Relaxed structures from a DFT study of an adlayer of Me-amd on Si-terminated NiSi2(111)

They can include metastable forms and reference structures, such as a clean host or a free molecule. Learned potentials proposed many of the starting structures, and made any amorphous part.

A slab (C8H18N4Ni48Si96), relaxed in rev-vdW-DF2 with the first 72 atoms held:
174
Lattice="13.3188 0 0 -6.6594 11.5344 0 0 0 30" pbc="T T F"
Si 2.22 0 6
Si 8.879 0 6
Si -1.11 1.922 6
Si 5.549 1.922 6
Si 2.22 3.845 6
Si 8.879 3.845 6
Si -1.11 5.767 6
Si 5.55 5.767 6
Si -4.44 7.69 6
Si 2.22 7.69 6
Si -1.11 9.612 6
Si 5.55 9.612 6
Ni 4.44 0 6.785
Ni 11.099 0 6.785
Ni 1.11 1.922 6.785
Ni 7.769 1.922 6.785
Ni -2.22 3.845 6.785
Ni 4.44 3.845 6.785
Ni 1.11 5.767 6.785
Ni 7.769 5.767 6.785
Ni -2.22 7.69 6.785
Ni 4.44 7.69 6.785
Ni -5.549 9.612 6.785
Ni 1.11 9.612 6.785
Si 0 0 7.57
Si 6.659 0 7.57
Si 3.33 1.922 7.57
Si 9.989 1.922 7.57
Si 0 3.845 7.57
Si 6.659 3.845 7.57
Si -3.33 5.767 7.57
Si 3.33 5.767 7.57
Si 0 7.69 7.57
Si 6.659 7.69 7.57
Si -3.33 9.612 7.57
Si 3.33 9.612 7.57
Si 4.44 0 9.139
Si 11.099 0 9.139
Si 1.11 1.922 9.139
Si 7.769 1.922 9.139
Si -2.22 3.845 9.139
Si 4.44 3.845 9.139
Si 1.11 5.767 9.139
Si 7.769 5.767 9.139
Si -2.22 7.69 9.139
Si 4.44 7.69 9.139
Si -5.549 9.612 9.139
Si 1.11 9.612 9.139
Ni 0 0 9.924
Ni 6.659 0 9.924
Ni 3.33 1.922 9.924
Ni 9.989 1.922 9.924
Ni 0 3.845 9.924
Ni 6.659 3.845 9.924
Ni -3.33 5.767 9.924
Ni 3.33 5.767 9.924
Ni 0 7.69 9.924
Ni 6.659 7.69 9.924
Ni -3.33 9.612 9.924
Ni 3.33 9.612 9.924
Si 2.22 0 10.709
Si 8.879 0 10.709
Si -1.11 1.922 10.709
Si 5.549 1.922 10.709
Si 2.22 3.845 10.709
Si 8.879 3.845 10.709
Si -1.11 5.767 10.709
Si 5.55 5.767 10.709
Si -4.44 7.69 10.709
Si 2.22 7.69 10.709
Si -1.11 9.612 10.709
Si 5.55 9.612 10.709
Si 3.33 1.918 12.279
Si 9.989 1.918 12.279
Si 0.004 3.856 12.276
Si 6.663 3.856 12.276
Si -3.329 5.794 12.28
Si 3.33 5.794 12.28
Si 0.004 7.726 12.282
Si 6.663 7.726 12.282
Si -3.326 9.624 12.281
Si 3.334 9.624 12.281
Si 0.003 11.523 12.283
Si 6.662 11.523 12.283
Ni -1.1 1.909 13.033
Ni 5.559 1.909 13.033
Ni -1.099 5.804 13.029
Ni 5.56 5.804 13.029
Ni 2.217 3.854 13.053
Ni 8.877 3.854 13.053
Ni -4.436 7.712 13.069
Ni 2.223 7.712 13.069
Ni -1.127 9.622 13.117
Ni 5.532 9.622 13.117
Ni -4.437 11.532 13.071
Ni 2.223 11.532 13.071
Si -2.204 3.854 13.744
Si 4.456 3.854 13.743
Si 1.106 1.915 13.838
Si 7.766 1.915 13.837
Si 1.106 5.787 13.835
Si 7.766 5.787 13.834
Si 4.427 0.017 13.908
Si 11.086 0.017 13.908
Si -2.233 7.686 13.905
Si 4.427 7.686 13.905
Si 1.101 9.617 13.886
Si 7.761 9.617 13.886
Si -1.08 1.912 15.42
Si 5.579 1.912 15.419
Si 2.206 3.855 15.422
Si 8.866 3.855 15.422
Si -1.08 5.793 15.415
Si 5.579 5.793 15.415
Si 2.196 7.726 15.472
Si 8.856 7.726 15.472
Si -1.167 9.62 15.519
Si 5.492 9.62 15.519
Si -4.464 11.518 15.474
Si 2.196 11.518 15.475
Ni -2.158 3.853 15.979
Ni 4.501 3.853 15.978
Ni 1.126 1.93 16.14
Ni 7.785 1.93 16.14
Ni 1.125 5.779 16.137
Ni 7.784 5.779 16.136
Ni 4.395 0.06 16.235
Ni 11.054 0.06 16.236
Ni -2.266 7.643 16.232
Ni 4.394 7.643 16.232
Ni 1.057 9.621 16.198
Ni 7.717 9.621 16.198
Si -0.022 0.051 16.936
Si 6.637 0.051 16.936
Si 3.331 2.121 16.92
Si 9.99 2.122 16.92
Si -0.019 3.853 16.902
Si 6.64 3.853 16.902
Si 3.33 5.586 16.921
Si 9.989 5.585 16.922
Si -0.024 7.655 16.93
Si 6.635 7.655 16.929
Si -3.36 9.621 16.967
Si 3.3 9.621 16.967
N 3.215 2.648 18.713
N 9.867 2.648 18.713
N 3.201 5.051 18.712
N 9.854 5.051 18.712
H 2.748 0.618 18.932
H 9.4 0.617 18.927
H -3.962 7.074 18.926
H 2.702 7.073 18.93
C 3.304 3.85 19.32
C 9.95 3.85 19.321
C 9.732 1.45 19.564
C 3.087 1.45 19.565
C 3.052 6.246 19.565
C 9.699 6.246 19.563
H 4.049 1.149 20.011
H 10.69 1.15 20.019
H -2.668 6.56 20.022
H 4.007 6.562 20.014
H 8.974 1.598 20.346
H 8.94 6.087 20.343
H 2.337 1.6 20.355
H 2.301 6.085 20.351
C 3.513 3.851 20.817
C 10.143 3.851 20.82
H 4.08 2.97 21.132
H 10.707 2.969 21.141
H -2.628 4.742 21.142
H 4.063 4.743 21.133
H 2.552 3.841 21.358
H 9.176 3.841 21.35

A slab (C12H27N6Ni48Si96), relaxed in rev-vdW-DF2 with the first 72 atoms held:
189
Lattice="13.3188 0 0 -6.6594 11.5344 0 0 0 30" pbc="T T F"
Si 2.22 0 6
Si 8.879 0 6
Si -1.11 1.922 6
Si 5.549 1.922 6
Si 2.22 3.845 6
Si 8.879 3.845 6
Si -1.11 5.767 6
Si 5.55 5.767 6
Si -4.44 7.69 6
Si 2.22 7.69 6
Si -1.11 9.612 6
Si 5.55 9.612 6
Ni 4.44 0 6.785
Ni 11.099 0 6.785
Ni 1.11 1.922 6.785
Ni 7.769 1.922 6.785
Ni -2.22 3.845 6.785
Ni 4.44 3.845 6.785
Ni 1.11 5.767 6.785
Ni 7.769 5.767 6.785
Ni -2.22 7.69 6.785
Ni 4.44 7.69 6.785
Ni -5.549 9.612 6.785
Ni 1.11 9.612 6.785
Si 0 0 7.57
Si 6.659 0 7.57
Si 3.33 1.922 7.57
Si 9.989 1.922 7.57
Si 0 3.845 7.57
Si 6.659 3.845 7.57
Si -3.33 5.767 7.57
Si 3.33 5.767 7.57
Si 0 7.69 7.57
Si 6.659 7.69 7.57
Si -3.33 9.612 7.57
Si 3.33 9.612 7.57
Si 4.44 0 9.139
Si 11.099 0 9.139
Si 1.11 1.922 9.139
Si 7.769 1.922 9.139
Si -2.22 3.845 9.139
Si 4.44 3.845 9.139
Si 1.11 5.767 9.139
Si 7.769 5.767 9.139
Si -2.22 7.69 9.139
Si 4.44 7.69 9.139
Si -5.549 9.612 9.139
Si 1.11 9.612 9.139
Ni 0 0 9.924
Ni 6.659 0 9.924
Ni 3.33 1.922 9.924
Ni 9.989 1.922 9.924
Ni 0 3.845 9.924
Ni 6.659 3.845 9.924
Ni -3.33 5.767 9.924
Ni 3.33 5.767 9.924
Ni 0 7.69 9.924
Ni 6.659 7.69 9.924
Ni -3.33 9.612 9.924
Ni 3.33 9.612 9.924
Si 2.22 0 10.709
Si 8.879 0 10.709
Si -1.11 1.922 10.709
Si 5.549 1.922 10.709
Si 2.22 3.845 10.709
Si 8.879 3.845 10.709
Si -1.11 5.767 10.709
Si 5.55 5.767 10.709
Si -4.44 7.69 10.709
Si 2.22 7.69 10.709
Si -1.11 9.612 10.709
Si 5.55 9.612 10.709
Si 3.334 1.917 12.28
Si 9.985 1.92 12.286
Si -0.001 3.87 12.283
Si 6.664 3.859 12.28
Si -3.337 5.805 12.293
Si 3.336 5.803 12.278
Si 0.004 7.727 12.281
Si 6.661 7.727 12.286
Si -3.318 9.613 12.275
Si 3.323 9.61 12.291
Si 0 11.52 12.286
Si 6.659 11.516 12.287
Ni -1.103 1.913 13.013
Ni 5.557 1.91 13.036
Ni 2.226 3.875 13.013
Ni -1.104 5.818 13.018
Ni 5.563 5.803 13.036
Ni -4.426 11.512 13.036
Ni 8.876 3.857 13.057
Ni -4.448 7.729 13.095
Ni 2.212 7.691 13.092
Ni -1.123 9.617 13.122
Ni 5.526 9.618 13.115
Ni 2.216 11.527 13.068
Si 4.452 3.858 13.74
Si 1.125 1.918 13.758
Si 7.767 1.913 13.838
Si -2.199 3.866 13.76
Si 7.766 5.792 13.845
Si 4.429 0.009 13.902
Si 11.082 0.015 13.898
Si 1.091 5.768 13.878
Si -2.239 7.688 13.923
Si 4.42 7.683 13.917
Si 1.102 9.607 13.894
Si 7.743 9.638 13.93
Si -1.083 1.914 15.39
Si 5.572 1.913 15.429
Si 2.236 3.86 15.389
Si 8.863 3.859 15.43
Si -1.117 5.794 15.421
Si 5.583 5.801 15.432
Si -4.439 11.513 15.445
Si 2.166 7.673 15.505
Si 8.823 7.772 15.51
Si -1.164 9.605 15.53
Si 5.466 9.605 15.535
Si 2.191 11.51 15.475
Ni 1.176 1.934 16
Ni -2.156 3.839 15.998
Ni 4.498 3.859 15.975
Ni 7.78 1.928 16.138
Ni 7.791 5.799 16.145
Ni 4.408 0.044 16.231
Ni 11.058 0.076 16.221
Ni 1.069 5.697 16.204
Ni 4.366 7.626 16.242
Ni 1.064 9.595 16.206
Ni -2.291 7.653 16.259
Ni 7.669 9.698 16.27
Si 6.647 0.039 16.936
Si 3.32 2.104 16.904
Si 9.988 2.126 16.938
Si -0.017 3.657 16.946
Si 6.638 3.861 16.909
Si 3.303 5.573 16.936
Si -0.022 0.243 16.982
Si 9.993 5.556 16.952
Si -0.037 7.63 16.954
Si 6.62 7.679 16.972
Si -3.388 9.644 16.987
Si 3.309 9.635 16.979
N 3.345 2.626 18.73
N 9.746 2.623 18.737
N 3.277 5.022 18.741
N 9.735 5.03 18.746
N -0.151 0.764 18.796
N -0.129 3.162 18.773
H 9.421 0.557 18.866
H -3.927 7.091 18.892
H 3.008 0.581 19.018
H -0.456 5.221 18.957
H 2.703 7.01 19.043
H 6.058 10.264 18.993
C 3.507 3.827 19.326
C -0.066 1.968 19.399
C 9.697 3.825 19.353
C 9.487 1.419 19.546
C 3.453 1.422 19.572
C -0.201 4.372 19.608
C 3.219 6.216 19.603
C 9.493 6.23 19.568
C 6.364 11.1 19.641
H 4.501 1.145 19.777
H 4.221 6.597 19.863
H 8.533 1.493 20.091
H 0.765 4.611 20.084
H 8.56 6.145 20.145
H -6.006 10.807 20.122
H -2.983 6.448 20.245
H 10.303 1.207 20.258
H -0.976 4.285 20.386
H 5.586 11.233 20.408
H 2.912 1.541 20.522
H 2.646 6.023 20.523
C 3.996 3.833 20.758
C 0.077 1.985 20.907
H 4.683 2.996 20.928
C 9.522 3.82 20.856
H 4.531 4.762 20.981
H 8.447 3.826 21.11
H 0.687 2.836 21.232
H 0.543 1.067 21.277
H 9.96 2.929 21.314
H 9.974 4.702 21.319
H -0.905 2.083 21.402
H 3.171 3.738 21.486

A slab (C12H27N6Ni48Si96), relaxed in rev-vdW-DF2 with the first 72 atoms held:
189
Lattice="13.3188 0 0 -6.6594 11.5344 0 0 0 30" pbc="T T F"
Si 2.22 0 6
Si 8.879 0 6
Si -1.11 1.922 6
Si 5.549 1.922 6
Si 2.22 3.845 6
Si 8.879 3.845 6
Si -1.11 5.767 6
Si 5.55 5.767 6
Si -4.44 7.69 6
Si 2.22 7.69 6
Si -1.11 9.612 6
Si 5.55 9.612 6
Ni 4.44 0 6.785
Ni 11.099 0 6.785
Ni 1.11 1.922 6.785
Ni 7.769 1.922 6.785
Ni -2.22 3.845 6.785
Ni 4.44 3.845 6.785
Ni 1.11 5.767 6.785
Ni 7.769 5.767 6.785
Ni -2.22 7.69 6.785
Ni 4.44 7.69 6.785
Ni -5.549 9.612 6.785
Ni 1.11 9.612 6.785
Si 0 0 7.57
Si 6.659 0 7.57
Si 3.33 1.922 7.57
Si 9.989 1.922 7.57
Si 0 3.845 7.57
Si 6.659 3.845 7.57
Si -3.33 5.767 7.57
Si 3.33 5.767 7.57
Si 0 7.69 7.57
Si 6.659 7.69 7.57
Si -3.33 9.612 7.57
Si 3.33 9.612 7.57
Si 4.44 0 9.139
Si 11.099 0 9.139
Si 1.11 1.922 9.139
Si 7.769 1.922 9.139
Si -2.22 3.845 9.139
Si 4.44 3.845 9.139
Si 1.11 5.767 9.139
Si 7.769 5.767 9.139
Si -2.22 7.69 9.139
Si 4.44 7.69 9.139
Si -5.549 9.612 9.139
Si 1.11 9.612 9.139
Ni 0 0 9.924
Ni 6.659 0 9.924
Ni 3.33 1.922 9.924
Ni 9.989 1.922 9.924
Ni 0 3.845 9.924
Ni 6.659 3.845 9.924
Ni -3.33 5.767 9.924
Ni 3.33 5.767 9.924
Ni 0 7.69 9.924
Ni 6.659 7.69 9.924
Ni -3.33 9.612 9.924
Ni 3.33 9.612 9.924
Si 2.22 0 10.709
Si 8.879 0 10.709
Si -1.11 1.922 10.709
Si 5.549 1.922 10.709
Si 2.22 3.845 10.709
Si 8.879 3.845 10.709
Si -1.11 5.767 10.709
Si 5.55 5.767 10.709
Si -4.44 7.69 10.709
Si 2.22 7.69 10.709
Si -1.11 9.612 10.709
Si 5.55 9.612 10.709
Si 0.015 0.009 12.284
Si 6.653 0.002 12.275
Si 3.347 1.931 12.292
Si 9.984 1.93 12.277
Si 0.018 3.876 12.277
Si 6.653 3.867 12.279
Si -3.316 5.796 12.272
Si 3.319 5.778 12.303
Si 0.01 7.715 12.276
Si 6.667 7.695 12.283
Si -3.316 9.607 12.302
Si 3.328 9.597 12.284
Ni -1.097 1.952 13.009
Ni 8.877 3.876 13.002
Ni -1.09 5.803 13.046
Ni 2.204 11.517 12.985
Ni 2.234 0.003 13.057
Ni 5.573 1.937 13.082
Ni 2.217 3.838 13.082
Ni 5.546 5.786 13.067
Ni 2.199 7.698 13.116
Ni 8.877 7.675 13.098
Ni -1.089 9.618 13.097
Ni 5.562 9.614 13.06
Si 11.08 0.015 13.757
Si 7.814 1.923 13.824
Si -2.223 3.872 13.75
Si 4.449 0.002 13.856
Si 1.104 1.906 13.876
Si 4.437 3.852 13.857
Si 7.75 5.746 13.906
Si 1.105 5.756 13.915
Si -2.211 7.701 13.883
Si 4.427 7.693 13.865
Si -5.539 9.611 13.855
Si 1.121 9.634 13.967
Si -1.117 1.961 15.38
Si 8.892 3.877 15.386
Si -1.103 5.832 15.442
Si 5.553 9.606 15.44
Si 2.237 11.523 15.383
Si 5.587 1.929 15.46
Si 2.22 3.797 15.496
Si 5.513 5.789 15.475
Si 8.859 7.646 15.499
Si 2.175 7.675 15.538
Si -1.073 9.618 15.52
Si -4.41 11.519 15.461
Ni 11.091 0.066 15.995
Ni -2.229 3.924 15.993
Ni 7.914 1.928 16.083
Ni 4.481 0.022 16.151
Ni 1.056 1.845 16.19
Ni 4.452 3.831 16.153
Ni 1.079 5.693 16.237
Ni 7.708 5.689 16.243
Ni -2.225 7.71 16.196
Ni 4.406 7.726 16.168
Ni 7.767 9.593 16.155
Ni 1.15 9.671 16.327
Si 3.292 1.91 16.946
Si 10.168 2.011 16.928
Si -0.145 3.737 16.93
Si 9.974 5.737 16.915
Si 3.335 5.757 16.948
Si 6.64 7.668 16.949
Si -3.332 9.645 16.921
Si 6.495 11.439 16.94
Si 6.708 0.213 16.997
Si 6.681 3.633 16.973
Si 0.009 7.685 16.997
Si 3.501 9.766 16.988
N -0.535 3.425 18.739
N 6.175 11.034 18.75
N 6.358 0.739 18.779
N 10.702 2.244 18.752
N 6.393 3.143 18.769
N 4.097 9.823 18.783
H 1.47 0.238 18.878
H 6.07 5.21 18.888
H -0.706 10.223 18.914
H 9.129 0.898 19.019
H 1.473 3.966 18.964
H 2.528 8.449 18.956
C 6.326 1.945 19.387
C -1.645 2.962 19.351
C 5.144 10.431 19.38
C 9.672 1.648 19.614
C 0.56 3.943 19.578
C 6.162 4.356 19.575
C 3.192 9.02 19.622
C -0.596 11.082 19.593
C -5.994 11.465 19.562
H 0.372 4.973 19.924
H 8.933 2.393 19.958
H -1.539 11.193 20.149
H 0.428 0.804 20.194
H 5.228 4.286 20.153
H 3.747 8.301 20.244
H -5.611 10.646 20.19
H 7.007 4.576 20.25
H 2.547 9.645 20.264
H 0.22 10.839 20.295
H 0.75 3.288 20.442
H 10.111 1.147 20.491
C -1.812 3.275 20.822
C 6.159 1.952 20.89
C 5.198 10.386 20.892
H 10.448 3.425 21.063
H -1.273 4.189 21.092
H 5.088 1.953 21.155
H 5.763 9.5 21.229
H 6.611 1.067 21.348
H 6.611 2.84 21.343
H 4.197 10.326 21.331
H 5.7 11.269 21.301
H 11.881 2.461 21.466

A slab (C12H27N6Ni48Si96), relaxed in rev-vdW-DF2 with the first 72 atoms held:
189
Lattice="13.3188 0 0 -6.6594 11.5344 0 0 0 30" pbc="T T F"
Si 2.22 0 6
Si 8.879 0 6
Si -1.11 1.922 6
Si 5.549 1.922 6
Si 2.22 3.845 6
Si 8.879 3.845 6
Si -1.11 5.767 6
Si 5.55 5.767 6
Si -4.44 7.69 6
Si 2.22 7.69 6
Si -1.11 9.612 6
Si 5.55 9.612 6
Ni 4.44 0 6.785
Ni 11.099 0 6.785
Ni 1.11 1.922 6.785
Ni 7.769 1.922 6.785
Ni -2.22 3.845 6.785
Ni 4.44 3.845 6.785
Ni 1.11 5.767 6.785
Ni 7.769 5.767 6.785
Ni -2.22 7.69 6.785
Ni 4.44 7.69 6.785
Ni -5.549 9.612 6.785
Ni 1.11 9.612 6.785
Si 0 0 7.57
Si 6.659 0 7.57
Si 3.33 1.922 7.57
Si 9.989 1.922 7.57
Si 0 3.845 7.57
Si 6.659 3.845 7.57
Si -3.33 5.767 7.57
Si 3.33 5.767 7.57
Si 0 7.69 7.57
Si 6.659 7.69 7.57
Si -3.33 9.612 7.57
Si 3.33 9.612 7.57
Si 4.44 0 9.139
Si 11.099 0 9.139
Si 1.11 1.922 9.139
Si 7.769 1.922 9.139
Si -2.22 3.845 9.139
Si 4.44 3.845 9.139
Si 1.11 5.767 9.139
Si 7.769 5.767 9.139
Si -2.22 7.69 9.139
Si 4.44 7.69 9.139
Si -5.549 9.612 9.139
Si 1.11 9.612 9.139
Ni 0 0 9.924
Ni 6.659 0 9.924
Ni 3.33 1.922 9.924
Ni 9.989 1.922 9.924
Ni 0 3.845 9.924
Ni 6.659 3.845 9.924
Ni -3.33 5.767 9.924
Ni 3.33 5.767 9.924
Ni 0 7.69 9.924
Ni 6.659 7.69 9.924
Ni -3.33 9.612 9.924
Ni 3.33 9.612 9.924
Si 2.22 0 10.709
Si 8.879 0 10.709
Si -1.11 1.922 10.709
Si 5.549 1.922 10.709
Si 2.22 3.845 10.709
Si 8.879 3.845 10.709
Si -1.11 5.767 10.709
Si 5.55 5.767 10.709
Si -4.44 7.69 10.709
Si 2.22 7.69 10.709
Si -1.11 9.612 10.709
Si 5.55 9.612 10.709
Si 0.022 0.007 12.288
Si 6.653 0.013 12.272
Si 3.34 1.921 12.296
Si 9.994 1.918 12.273
Si 6.651 3.847 12.278
Si 0.017 3.871 12.273
Si -3.318 5.789 12.276
Si 3.323 5.764 12.293
Si 0.016 7.718 12.275
Si 6.665 7.709 12.285
Si -3.295 9.631 12.284
Si 3.317 9.616 12.302
Ni -1.084 1.946 13.015
Ni 8.879 3.834 13
Ni -1.093 5.807 13.036
Ni -4.418 7.72 13.043
Ni 8.845 0.017 13.053
Ni 5.565 1.927 13.088
Ni 2.21 3.834 13.08
Ni 5.546 5.78 13.059
Ni 2.212 7.679 13.093
Ni -1.076 9.629 13.101
Ni 5.554 9.626 13.055
Ni -4.424 11.524 13.083
Si -2.217 3.864 13.737
Si 11.085 0.025 13.779
Si 4.431 3.842 13.844
Si 7.787 5.768 13.752
Si 4.452 0.005 13.891
Si 1.112 1.901 13.888
Si 7.773 1.943 13.932
Si 1.102 5.75 13.907
Si -2.205 7.711 13.861
Si 4.434 7.698 13.861
Si 1.139 9.617 13.928
Si 7.77 9.604 13.894
Si -1.106 1.949 15.391
Si 8.903 3.85 15.389
Si -1.11 5.824 15.426
Si 5.534 5.769 15.441
Si -4.397 7.701 15.436
Si 8.843 0.045 15.47
Si 5.567 1.921 15.501
Si 2.212 3.79 15.49
Si 2.212 7.627 15.505
Si -1.036 9.635 15.504
Si 5.525 9.633 15.451
Si -4.425 11.485 15.49
Ni 11.06 0.093 16.02
Ni -2.22 3.906 15.971
Ni 7.827 5.765 15.989
Ni 4.439 3.843 16.133
Ni 1.069 1.828 16.206
Ni 1.07 5.673 16.232
Ni -2.187 7.741 16.175
Ni 4.448 7.691 16.169
Ni 7.719 9.546 16.22
Ni -2.188 11.528 16.203
Ni 7.792 2.003 16.285
Ni 1.204 9.604 16.266
Si 3.31 1.925 16.94
Si 10.141 2.044 16.948
Si -0.15 3.725 16.93
Si 6.671 4.037 16.938
Si -3.324 5.76 16.885
Si -3.359 9.608 16.93
Si 6.715 0.021 16.98
Si 3.328 5.765 16.966
Si 6.67 7.503 16.953
Si 0.027 7.664 16.953
Si 3.518 9.728 16.977
Si 6.488 11.433 16.974
N -0.585 3.459 18.74
N 6.338 4.582 18.711
N 10.586 2.399 18.777
N 6.789 6.94 18.763
N 4.036 9.886 18.79
N 6.078 11.142 18.795
H 5.873 2.541 18.851
H 1.367 0.339 19.017
H 1.451 3.837 19.021
H 2.583 8.397 19.007
H 7.748 8.784 18.958
H 8.879 1.237 19.115
C -1.749 3.132 19.341
C 6.506 5.759 19.35
C 4.994 10.615 19.402
C 5.84 3.434 19.491
C 0.486 0.152 19.649
C 9.447 2.025 19.631
C 0.512 3.971 19.581
C 7.319 8.015 19.618
C 3.084 9.147 19.638
H 8.753 2.87 19.786
H 4.79 3.585 19.792
H 0.411 5.047 19.798
H 0.207 1.115 20.108
H 2.298 9.796 20.06
H 6.529 8.491 20.221
H 8.12 7.652 20.28
H 6.456 3.231 20.38
H -5.887 10.977 20.442
H 0.596 3.407 20.522
H 3.599 8.613 20.452
H 9.777 1.645 20.609
C -1.978 3.646 20.746
H 10.29 3.937 20.872
H -1.359 4.526 20.946
C 6.357 5.739 20.856
C 4.855 10.837 20.893
H 5.463 5.17 21.14
H 11.952 0.263 21.186
H 3.803 10.829 21.196
H 7.222 5.248 21.335
H 6.262 6.743 21.274
H 11.568 2.889 21.517
H 5.373 10.054 21.475

A slab (C12H27N6Ni48Si96), relaxed in rev-vdW-DF2 with the first 72 atoms held:
189
Lattice="13.3188 0 0 -6.6594 11.5344 0 0 0 30" pbc="T T F"
Si 2.22 0 6
Si 8.879 0 6
Si -1.11 1.922 6
Si 5.549 1.922 6
Si 2.22 3.845 6
Si 8.879 3.845 6
Si -1.11 5.767 6
Si 5.55 5.767 6
Si -4.44 7.69 6
Si 2.22 7.69 6
Si -1.11 9.612 6
Si 5.55 9.612 6
Ni 4.44 0 6.785
Ni 11.099 0 6.785
Ni 1.11 1.922 6.785
Ni 7.769 1.922 6.785
Ni -2.22 3.845 6.785
Ni 4.44 3.845 6.785
Ni 1.11 5.767 6.785
Ni 7.769 5.767 6.785
Ni -2.22 7.69 6.785
Ni 4.44 7.69 6.785
Ni -5.549 9.612 6.785
Ni 1.11 9.612 6.785
Si 0 0 7.57
Si 6.659 0 7.57
Si 3.33 1.922 7.57
Si 9.989 1.922 7.57
Si 0 3.845 7.57
Si 6.659 3.845 7.57
Si -3.33 5.767 7.57
Si 3.33 5.767 7.57
Si 0 7.69 7.57
Si 6.659 7.69 7.57
Si -3.33 9.612 7.57
Si 3.33 9.612 7.57
Si 4.44 0 9.139
Si 11.099 0 9.139
Si 1.11 1.922 9.139
Si 7.769 1.922 9.139
Si -2.22 3.845 9.139
Si 4.44 3.845 9.139
Si 1.11 5.767 9.139
Si 7.769 5.767 9.139
Si -2.22 7.69 9.139
Si 4.44 7.69 9.139
Si -5.549 9.612 9.139
Si 1.11 9.612 9.139
Ni 0 0 9.924
Ni 6.659 0 9.924
Ni 3.33 1.922 9.924
Ni 9.989 1.922 9.924
Ni 0 3.845 9.924
Ni 6.659 3.845 9.924
Ni -3.33 5.767 9.924
Ni 3.33 5.767 9.924
Ni 0 7.69 9.924
Ni 6.659 7.69 9.924
Ni -3.33 9.612 9.924
Ni 3.33 9.612 9.924
Si 2.22 0 10.709
Si 8.879 0 10.709
Si -1.11 1.922 10.709
Si 5.549 1.922 10.709
Si 2.22 3.845 10.709
Si 8.879 3.845 10.709
Si -1.11 5.767 10.709
Si 5.55 5.767 10.709
Si -4.44 7.69 10.709
Si 2.22 7.69 10.709
Si -1.11 9.612 10.709
Si 5.55 9.612 10.709
Si 6.679 0.003 12.275
Si 13.313 0.007 12.276
Si 3.337 1.935 12.269
Si 9.989 1.936 12.285
Si -0.007 3.864 12.275
Si 6.679 3.868 12.276
Si -3.322 5.78 12.31
Si 3.34 5.796 12.276
Si 0.012 7.696 12.285
Si 6.671 7.71 12.284
Si -3.32 9.611 12.276
Si 3.337 9.624 12.31
Ni 5.576 1.934 12.995
Ni 2.216 3.873 12.995
Ni -4.441 11.532 12.997
Ni 8.877 0.026 13.087
Ni -1.115 1.934 13.061
Ni 8.878 3.841 13.086
Ni -1.086 5.779 13.087
Ni 5.562 5.789 13.06
Ni -4.442 7.715 13.087
Ni 2.217 7.687 13.086
Ni -1.097 9.613 13.061
Ni 5.573 9.623 13.087
Si 4.439 0.019 13.754
Si 1.127 1.932 13.754
Si 4.438 3.843 13.753
Si 11.097 0.003 13.866
Si 7.748 1.931 13.942
Si -2.223 3.856 13.865
Si 1.128 5.753 13.942
Si 7.78 5.779 13.863
Si -2.216 7.689 13.866
Si 4.444 7.705 13.863
Si -5.532 9.643 13.944
Si 1.121 9.615 13.865
Si 2.235 0.026 15.381
Si 5.538 1.935 15.379
Si 12.195 1.936 15.444
Si 2.236 3.841 15.379
Si 5.569 5.801 15.442
Si -1.091 9.607 15.444
Si 8.879 0.033 15.505
Si 8.877 3.834 15.505
Si -1.081 5.783 15.505
Si -4.446 7.719 15.506
Si 2.212 7.683 15.505
Si 5.579 9.621 15.506
Ni 4.427 0.044 15.994
Ni 1.155 1.934 15.994
Ni 4.428 3.825 15.992
Ni 11.115 0.02 16.163
Ni -2.205 3.851 16.161
Ni 7.766 5.774 16.159
Ni -2.21 7.713 16.163
Ni 4.447 7.69 16.159
Ni 1.108 9.628 16.161
Ni 7.691 1.933 16.284
Ni 1.158 5.705 16.284
Ni -5.501 9.697 16.286
Si 3.337 1.935 16.889
Si -3.325 5.78 16.931
Si 3.338 9.622 16.932
Si 0.029 0.204 16.958
Si 9.964 1.933 16.974
Si 0.031 3.666 16.959
Si 6.488 3.933 16.956
Si 3.491 5.663 16.956
Si 0.022 7.673 16.974
Si 6.683 7.73 16.976
Si -3.167 9.739 16.958
Si -0.17 11.472 16.959
N -0.184 0.731 18.753
N -0.193 3.136 18.752
N 6.137 4.38 18.752
N 4.054 5.581 18.752
N -2.602 9.816 18.753
N -0.517 11.013 18.752
H 8.137 0.096 18.916
H 8.128 3.756 18.92
H -0.661 5.171 18.916
H 2.517 6.993 18.921
H -4.148 8.412 18.919
H 6.037 10.225 18.921
C -0.16 1.934 19.365
C 5.079 4.952 19.363
C -1.573 10.438 19.365
C 7.286 3.993 19.587
C -0.448 4.324 19.585
C 3.143 6.383 19.588
C -3.512 9.012 19.587
C 6.239 11.076 19.588
C 0.638 11.389 19.585
H 7.102 0.75 20.199
H 7.085 3.092 20.191
H -1.323 4.178 20.236
H 0.426 4.605 20.197
H 7.599 4.816 20.247
H 2.464 5.757 20.191
H 3.7 7.065 20.248
H -2.956 8.32 20.238
H -4.184 9.637 20.201
H 0.952 10.558 20.235
H -6.202 10.809 20.2
H 5.363 11.21 20.241
C -0.137 1.935 20.877
C 5.062 4.923 20.875
C -1.583 10.456 20.877
H 0.383 1.053 21.264
H 12.158 1.926 21.288
H 0.368 2.826 21.264
H 5.573 4.034 21.259
H 4.037 4.92 21.259
H 5.573 5.808 21.293
H -1.076 9.566 21.285
H -2.606 10.462 21.265
H -1.066 11.339 21.265
